Relaxed structures: amorphous In44Sn27Ga23Si6 oxide

A learned potential made each cell by melting and quenching, and DFT then relaxed it at 0 K.

A cell of the glass, with its volume free (Ga9In17O63Si2Sn10), relaxed in r2SCAN+rVV10:
101
Lattice="10.793 0 0 0 10.793 0 0 0 10.793" pbc="T T T"
O 10.175 10.722 0.123
In 5.277 0.381 0.205
Ga 5.014 7.115 0.175
O 2.08 8.57 0.276
O 5.528 2.514 0.387
O 9.687 7.187 0.398
In 3.247 4.707 0.552
O 6.777 7.024 0.794
O 0.449 2.166 0.897
O 3.215 0.934 1.114
O 1.562 5.908 1.08
O 4.708 8.903 1.112
O 8.399 1.695 1.161
O 8.638 9.202 1.619
In 0.385 4.171 1.884
O 4.359 6.071 1.914
O 6.14 0.324 2.04
Sn 10.086 0.923 1.983
In 2.876 9.548 2.037
Sn 6.679 2.265 2.088
O 2.456 3.557 2.09
In 6.588 9.064 2.07
Sn 9.402 7.427 2.342
In 6.352 5.711 2.511
O 7.523 4.073 2.625
O 0.919 10.375 2.558
Sn 3.157 1.968 3.019
O 9.983 5.611 2.969
O 10.117 2.696 3.199
O 4.998 2.86 3.216
O 7.655 7.283 3.252
O 3.579 0.142 3.502
O 10.669 8.16 3.675
O 3.248 8.412 3.794
O 9.64 10.722 3.825
O 7.48 1.848 3.924
Si 0.18 9.749 3.892
In 3.496 6.427 3.984
Ga 8.565 3.405 4.114
O 6.336 9.365 4.267
O 1.825 5.245 4.367
O 5.602 6.337 4.53
O 1.904 2.355 4.609
In 10.659 5.884 4.942
Ga 5.722 2.886 4.988
In 4.342 9.8 4.985
In 7.702 0.141 5.137
Sn 7.156 7.68 5.191
O 1.135 9.848 5.177
O 7.139 4.008 5.432
Ga 2.476 3.892 5.524
O 9.707 4.041 5.523
O 5.562 1.141 5.56
O 4.307 3.985 5.642
O 8.627 6.434 5.887
O 8.497 9.081 5.867
In 0.04 2.24 5.978
O 8.85 1.519 6.283
O 3.361 6.5 6.312
O 3.031 0.492 6.396
O 0.39 7.168 6.429
Si 1.714 10.386 6.593
In 5.195 5.623 6.698
Ga 8.278 4.773 6.796
O 1.283 3.71 6.904
O 6.267 7.454 6.957
O 4.703 9.538 6.992
O 0.53 0.52 7.156
Ga 1.991 7.138 7.284
Sn 4.824 0.839 7.411
In 9.537 8.031 7.368
O 2.021 9.054 7.539
O 6.787 10.748 7.528
Ga 8.232 1.05 7.956
O 6.698 4.916 7.975
O 4.804 2.665 8.165
O 9.456 5.168 8.227
Sn 6.144 8.932 8.378
O 9.246 10.392 8.545
In 0.634 4.199 8.832
O 10.304 2.286 8.86
O 1.699 6.204 8.893
O 8.013 7.874 8.937
Ga 0.033 0.494 9.083
O 7.511 2.256 9.091
O 10.627 8.377 9.212
O 4.499 10.762 9.21
O 4.601 7.95 9.329
In 2.962 9.411 9.394
O 1.804 0.399 9.544
Sn 5.977 3.632 9.463
In 8.354 5.983 9.89
O 2.294 3.422 9.963
O 4.796 5.281 10.118
O 6.877 9.799 10.214
Sn 8.888 9.298 10.306
In 9.033 2.932 10.413
Sn 0.831 7.112 10.472
Ga 2.025 1.788 10.746
O 7.443 4.37 10.684
O 10.288 4.605 10.701

A cell of the glass, with its volume free (Ga8In16O62Si3Sn10), relaxed in r2SCAN+rVV10:
99
Lattice="10.7732 0 0 0 10.7732 0 0 0 10.7732" pbc="T T T"
O 2.581 3.467 0.123
O 9.34 8.351 0.053
O 0.084 2.976 0.231
O 8.217 5.516 0.164
O 8.299 2.196 0.264
In 2.145 7.581 0.256
O 5.685 3.571 0.697
Sn 0.839 4.689 0.787
Sn 4.81 10.263 0.862
O 6.343 7.215 1.122
Ga 6.612 1.986 1.171
O 1.149 0.856 1.546
In 9.762 1.273 1.481
Sn 3.889 4.153 1.524
O 2.426 5.779 1.463
Si 9.713 8.514 1.626
O 3.341 8.757 1.69
Ga 7.715 6.064 1.836
O 0.561 8.121 1.943
O 5.015 1.224 2.042
O 9.327 10.007 2.131
O 5.965 9.489 2.319
O 8.916 7.365 2.471
In 1.732 9.973 2.533
O 0.066 4.782 2.59
O 7.721 1.543 2.66
O 4.764 5.459 2.74
In 4.972 7.692 2.809
O 3.021 2.953 2.946
O 7.739 4.482 2.896
O 10.314 1.89 3.432
In 7.295 10.524 3.505
In 0.741 6.5 3.608
O 6.762 6.783 3.681
O 3.253 10.698 3.835
Sn 4.258 1.626 3.93
In 1.006 3.346 3.997
Sn 6.175 4.87 4.072
In 8.503 2.825 4.208
O 5.833 2.868 4.295
Ga 8.275 7.54 4.443
O 0.792 9.879 4.375
O 2.108 5.078 4.459
O 10.041 7.336 4.798
O 4.251 7.79 4.755
O 8.003 9.269 4.91
O 5.663 0.29 4.958
Ga 10.607 0.566 5.02
O 9.93 4.108 5.103
O 1.77 7.49 5.223
O 8.725 0.999 5.368
In 2.802 9.373 5.391
O 1.13 1.837 5.491
O 5.001 5.044 5.652
Sn 3.303 6.155 5.678
O 3.85 2.316 5.93
O 7.408 3.94 5.872
O 7.848 6.68 6.137
Sn 5.586 3.197 6.536
Sn 0.128 8.084 6.5
Si 5.484 10.733 6.533
Sn 9.064 5.085 6.581
O 10.215 10.006 6.597
Ga 8.384 10.328 6.553
O 0.077 6.065 6.843
O 6.574 9.608 7.013
O 4.026 10.221 6.959
In 2.055 2.695 7.087
In 6.353 7.537 7.236
O 1.803 8.945 7.245
O 2.734 4.79 7.268
O 5.928 1.281 7.415
O 4.383 6.97 7.368
O 0.268 3.475 8.101
O 5.253 4.073 8.3
O 9.742 7.941 8.258
O 8.456 0.083 8.401
O 8.615 5.215 8.504
In 1.002 5.402 8.492
O 2.155 1.314 8.594
O 7.626 2.775 8.617
Ga 4.061 5.541 8.569
In 2.791 10.027 8.712
Ga 7.029 1.058 9.017
O 7.097 7.531 9.235
In 9.588 2.55 9.291
In 10.129 9.693 9.274
O 2.603 6.254 9.477
Ga 9.014 6.754 9.651
In 6.849 4.382 9.768
O 10.578 0.778 10.01
O 5.215 5.948 10.029
O 1.355 9.164 9.997
O 4.872 8.684 10.221
O 0.087 6.054 10.313
Si 5.888 7.409 10.351
O 3.339 0.261 10.559
O 6.217 0.591 10.59
Sn 1.73 1.569 10.554

A cell of the glass, with its volume free (Ga9In17O63Si2Sn10), relaxed in r2SCAN+rVV10:
101
Lattice="11.021 0 0 0 11.021 0 0 0 11.021" pbc="T T T"
O 0.883 2.094 0.078
O 5.327 5.639 0.302
In 5.14 10.422 0.335
Sn 7.811 1.94 0.444
Sn 4.65 3.785 0.464
O 5.458 8.312 0.617
O 8.57 9.252 0.579
In 7.445 7.426 1.024
O 9.596 0.6 1.064
O 2.891 5.049 1.114
Sn 3.921 6.887 1.194
O 6.538 0.755 1.424
O 1.388 10.94 1.519
O 10.935 4.016 1.558
Ga 9.117 4.626 1.605
Sn 0.294 7.68 1.551
O 9.462 6.612 1.747
O 2.396 8.169 1.682
O 4.102 10.81 2.044
In 0.403 1.713 2.067
O 8.485 2.886 2.107
Ga 9.233 10.11 2.158
O 4.931 3.271 2.348
O 7.462 5.445 2.401
Sn 1.586 4.612 2.521
Ga 2.569 9.893 2.455
O 10.657 9.124 2.656
O 1.987 2.752 3.043
O 0.805 6.429 2.998
O 4.569 6.374 3.028
In 5.143 1.251 3.074
O 7.531 8.214 3.114
O 8.392 10.771 3.638
In 5.932 4.631 3.661
Sn 8.634 6.638 3.735
O 10.562 1.375 3.939
In 8.44 1.811 3.881
O 2.824 9.273 4.132
O 6.591 2.491 4.312
O 9.788 5.021 4.262
In 3.224 7.126 4.414
Ga 7.186 9.586 4.363
O 2.126 5.107 4.457
O 5.748 10.657 4.533
O 3.954 1.442 4.882
Ga 0.374 6.02 5.002
In 2.915 3.225 5.053
O 7.331 5.727 5.147
O 9.837 7.446 5.163
O 4.852 4.295 5.386
Si 10.753 1.826 5.494
O 1.497 7.428 5.565
O 4.71 7.88 5.634
In 4.043 9.956 5.649
O 9.36 2.742 5.7
O 1.057 2.61 5.856
In 5.754 1.631 6.063
O 7.56 8.888 6.051
Sn 8.979 4.859 6.27
O 10.503 0.631 6.589
In 6.324 7.065 6.623
O 10.921 5.168 6.664
O 7.514 0.771 6.826
O 2.897 4.256 7.025
Si 1.528 8.125 7.028
Sn 9.259 8.276 6.976
O 2.404 9.515 7.008
O 4.797 0.046 7.243
Ga 4.67 4.324 7.261
O 8.419 6.531 7.448
O 0.073 8.825 7.386
O 8 3.833 7.692
In 1.06 10.958 7.743
In 8.899 1.9 7.822
O 5.206 2.649 7.832
In 1.156 3.698 7.803
In 6.703 10.269 8.027
O 5.678 5.587 8.128
O 1.942 7.007 8.053
O 2.248 1.53 8.236
O 5.845 8.424 8.181
O 8.718 9.552 8.533
O 10.565 2.761 8.697
Sn 4.15 1.221 8.897
In 7.52 4.803 9.459
In 5.334 7.128 9.631
O 5.882 0.303 9.668
O 1.083 4.765 9.682
O 0.367 10.605 9.716
O 8.491 1.06 9.76
Ga 1.635 6.535 9.766
O 7.436 6.722 10.134
Sn 9.49 10.386 10.219
O 3.296 10.8 10.163
O 3.336 7.092 10.295
O 3.714 2.486 10.433
Ga 10.928 3.532 10.432
O 6.531 3.294 10.67
O 0.316 7.458 10.655
Ga 1.718 0.478 10.764
O 9.089 4.001 10.791

A cell of the glass, with its volume free (Ga9In17O65Si2Sn11), relaxed in r2SCAN+rVV10:
104
Lattice="11.0643 0 0 0 11.0643 0 0 0 11.0643" pbc="T T T"
Si 0.148 2.797 0.085
O 0.402 4.456 0.127
In 3.324 1.724 0.272
O 7.424 8.656 0.347
Sn 8.198 4.899 0.942
Sn 0.091 6.468 1.032
O 4.212 10.726 1.002
O 9.733 10.804 0.955
Ga 5.92 7.557 1.109
O 4.963 2.399 1.332
O 6.48 5.814 1.297
Ga 8.917 9.128 1.303
O 10.567 8.333 1.444
In 0.721 10.175 1.398
Sn 5.937 0.636 1.513
O 10.89 2.14 1.513
O 7.78 1.336 1.655
O 2.091 0.849 1.81
O 9.737 5.57 2.086
In 5.657 4.112 2.534
O 3.896 5.032 2.522
O 2.293 9.323 2.637
O 7.731 3.893 2.704
O 1.263 6.533 2.735
O 5.569 8.37 2.659
Ga 3.382 10.829 2.823
Sn 9.201 0.616 2.857
O 1.325 3.712 3.043
O 8.486 9.688 3.032
O 5.171 0.148 3.278
Sn 0.982 1.772 3.335
O 11.055 11.041 3.436
O 9.899 2.429 3.746
In 10.534 4.554 3.665
Ga 1.859 7.999 3.815
Sn 2.528 5.116 3.896
O 2.706 0.906 4.248
O 7.82 0.896 4.364
O 6.048 2.841 4.426
In 5.212 7.663 4.51
O 3.2 6.958 4.621
Sn 8.103 2.897 4.686
O 5.907 5.639 4.758
In 8.809 8.928 4.895
O 3.359 3.66 5.137
O 0.835 5.306 5.122
In 5.886 0.417 5.164
O 9.091 4.61 5.153
O 9.74 7.143 5.173
O 1.459 8.821 5.443
O 0.85 2.059 5.538
O 7.09 8.045 5.63
O 4.803 9.609 5.576
Sn 5.212 4.039 5.817
In 7.705 6.012 5.92
Sn 2.822 1.828 6.064
O 9.567 10.381 6.082
In 0.512 10.523 6.229
O 9.003 2.229 6.448
O 4.826 1.704 6.562
Sn 10.714 6.062 6.563
In 3.178 8.9 6.718
O 6.97 4.105 6.76
O 6.959 10.713 6.828
Ga 10.762 2.671 6.904
O 2.416 0.031 6.997
O 4.915 7.548 7.106
Ga 6.234 8.926 7.188
Sn 8.705 0.512 7.517
O 4.369 4.785 7.478
O 11.051 4.304 7.641
O 8.944 6.109 7.624
O 10.825 1.064 7.832
O 2.53 2.822 7.85
O 0.838 6.826 7.932
O 0.466 9.669 8.207
Si 3.641 3.776 8.541
O 7.53 8.346 8.549
In 5.364 0.908 8.569
O 7.331 1.765 8.578
O 2.981 8.314 8.743
O 5.464 9.855 8.807
In 6.856 3.792 8.864
In 1.38 0.392 9.05
In 4.541 6.635 8.96
Ga 8.126 6.72 9.181
Ga 1.138 8.316 9.194
O 4.835 2.94 9.294
In 0.987 5.17 9.281
O 6.498 5.796 9.25
O 8.717 10.706 9.338
O 3.05 4.935 9.54
O 3.493 0.535 9.574
Ga 7.17 9.703 9.813
O 10.064 2.469 10.083
In 3.803 9.575 10.331
O 1.513 2.185 10.424
O 1.08 6.966 10.495
In 8.418 1.39 10.634
O 1.605 9.841 10.593
O 6.489 0.267 10.684
O 9.119 6.224 10.689
O 7.627 3.463 10.786
O 4.755 7.754 10.76

A cell of the glass, with its volume free (Ga9In17O63Si2Sn10), relaxed in r2SCAN+rVV10:
101
Lattice="10.8736 0 0 0 10.8736 0 0 0 10.8736" pbc="T T T"
O 3.627 4.403 0.102
Sn 7.395 10.138 0.183
O 0.18 8.448 0.332
O 5.527 8.972 0.27
O 2.816 7.235 0.497
O 9.511 3.506 0.679
O 1.132 5.072 0.658
In 10.252 1.591 1.079
In 7.888 4.864 1.184
O 6.18 3.436 1.349
Ga 2.477 3.686 1.406
O 3.265 10.178 1.384
O 3.592 2.197 1.723
In 1.043 7.262 1.769
In 4.128 8.246 1.823
O 0.968 2.685 2.079
O 7.814 10.08 2.087
O 0.27 10.855 2.186
O 7.832 6.547 2.266
In 2.246 0.694 2.453
O 4.85 6.334 2.588
Ga 5.3 2.424 2.689
O 9.099 1.415 2.9
O 2.295 4.708 3.045
O 10.028 8.435 3.034
O 2.407 8.126 3.084
O 10.75 6.035 3.181
O 5.643 8.683 3.265
O 5.141 0.68 3.436
Ga 6.443 10.298 3.355
Sn 9.582 10.337 3.384
Sn 0.395 4.059 3.548
O 9.262 3.922 3.645
Sn 6.624 6.961 3.739
O 6.932 2.718 3.778
Si 8.517 2.501 3.942
Sn 4.076 5.115 3.944
Si 10.062 7.24 4.129
O 4.36 3.132 4.213
O 2.301 0.364 4.506
O 7.833 10.361 4.542
O 5.988 5.304 4.667
O 8.602 7.053 4.858
O 0.399 2.673 4.971
In 2.52 8.255 5.065
O 0.329 7.627 5.203
In 4.106 1.048 5.388
O 3.285 6.19 5.435
O 10.229 10.662 5.385
O 8.68 2.003 5.495
In 6.359 3.495 5.722
O 6.193 7.679 5.707
Sn 0.969 0.938 5.893
O 4.142 9.737 5.936
Ga 8.338 0.184 6.189
O 0.659 4.899 6.371
O 5.808 1.568 6.45
O 8.005 4.382 6.631
O 2.606 2.28 6.675
In 9.909 3.481 6.651
Ga 7.974 7.516 6.651
O 4.744 4.251 6.819
In 2.627 4.349 6.939
In 4.96 6.304 6.911
Ga 5.766 9.263 6.857
O 7.65 9.386 6.984
In 0.531 6.864 7.149
O 2.128 8.165 7.051
O 2.004 0.019 7.463
O 0.039 1.707 7.546
O 9.43 7.041 7.678
Ga 3.238 9.445 7.811
O 7.98 0.963 7.9
O 6.862 6.548 7.968
O 4.773 8.09 8.068
O 3.3 5.796 8.318
O 5.143 10.472 8.265
Sn 5.986 1.392 8.495
Sn 2.015 1.718 8.678
O 9.486 3.614 8.732
In 7.735 4.802 8.693
O 10.624 9.497 8.82
In 9.768 0.514 8.855
O 6.284 3.248 9.159
O 1.497 3.626 9.202
O 0.631 6.256 9.235
O 3.883 1.665 9.415
O 2.771 9.535 9.619
In 6.065 7.503 9.719
In 9.729 7.723 9.684
O 7.864 8.607 9.931
Sn 10.608 4.487 10.105
Sn 2.471 5.814 10.061
O 0.861 0.834 10.219
Ga 1.041 9.737 10.169
O 9.034 5.804 10.369
O 6.18 0.737 10.514
O 6.343 5.535 10.464
In 4.233 10.729 10.538
Ga 5.358 3.926 10.635
O 9.007 0.429 10.752

A cell of the glass, with its volume free (Ga8In16O62Si3Sn10), relaxed in r2SCAN+rVV10:
99
Lattice="10.7797 0 0 0 10.7797 0 0 0 10.7797" pbc="T T T"
Ga 1.5 1.811 0.049
O 10.761 2.939 0.227
Sn 3.437 5.645 0.163
In 4.915 2.065 0.365
O 1.54 5.756 0.656
O 2.983 2.762 0.841
O 10.171 9.664 0.794
O 7.912 1.361 1.026
In 8.147 5.461 1.158
O 2.363 9.183 1.349
O 5.785 8.827 1.532
O 1.34 0.893 1.677
O 6.119 3.181 1.669
In 8.273 10.141 1.701
O 4.765 0.762 2.018
O 3.691 5.413 2.074
Si 7.529 2.459 2.168
O 8.6 3.655 2.363
In 4.028 9.563 2.428
Sn 0.629 9.939 2.379
O 8.266 8.125 2.483
O 6.704 5.925 2.622
In 1.513 6.075 2.699
O 10.254 5.645 2.773
In 2.59 1.959 2.905
In 5.205 4.523 3.035
O 0.662 8.043 3.074
Sn 6.4 7.829 3.204
O 9.64 10.658 3.218
O 7.245 1.818 3.64
O 4.357 7.78 3.674
O 1.158 3.083 3.865
In 9.647 7.39 3.888
Sn 5.502 0.941 4.013
O 4.311 2.737 3.997
O 6.519 9.908 4
In 9.892 4.06 4.063
O 1.286 10.716 4.223
O 3.767 10.728 4.212
O 2.623 5.819 4.389
Si 3.374 7.143 4.874
O 5.965 4.551 4.984
In 10.211 0.149 5.215
O 8.963 5.86 5.157
O 6.753 7.442 5.162
O 2.369 8.286 5.381
O 9.326 8.743 5.492
Ga 2.502 10.097 5.535
Ga 1.407 3.195 5.716
Ga 7.201 5.723 5.693
O 8.756 3.469 5.807
O 0.36 4.651 5.79
Ga 4.821 3.385 5.852
In 7.176 9.332 5.963
O 5.645 1.589 6.062
O 4.241 6.64 6.193
O 8.502 0.257 6.445
O 0.453 1.737 6.37
O 3.083 3.361 6.529
O 4.868 9.192 6.515
In 7.613 2.125 6.677
Ga 9.671 4.933 6.902
O 0.642 9.892 6.871
O 2.924 0.381 7.027
Ga 10.326 8.408 7.01
Si 4.526 7.81 7.287
O 0.122 6.706 7.372
O 7.769 5.53 7.465
O 5.35 4.075 7.62
In 4.84 0.161 7.882
Sn 1.123 0.78 8.014
O 6.692 9.889 7.952
O 3.111 8.088 8.101
Ga 1.729 6.863 8.209
O 5.622 7.246 8.368
Sn 3.551 3.495 8.52
O 10.007 4.056 8.501
O 9.252 8.755 8.464
O 7.526 1.663 8.718
Sn 8.378 10.558 8.736
O 10.077 0.831 9.039
O 1.809 2.543 8.981
Sn 6.497 5.236 9.007
O 2.405 5.268 8.968
O 4.576 1.834 9.136
O 1.14 7.926 9.662
O 1.87 0.092 9.786
In 9.04 2.623 9.843
O 4.595 9.861 9.794
O 4.735 4.436 10.052
In 0.343 4.777 10.074
Sn 2.719 9.075 10.131
O 7.608 4.108 10.284
In 9.922 8.094 10.337
Sn 5.938 8.376 10.268
O 6.809 6.593 10.53
O 7.664 9.538 10.456
O 9.635 6.146 10.696
O 4.001 7.505 10.655
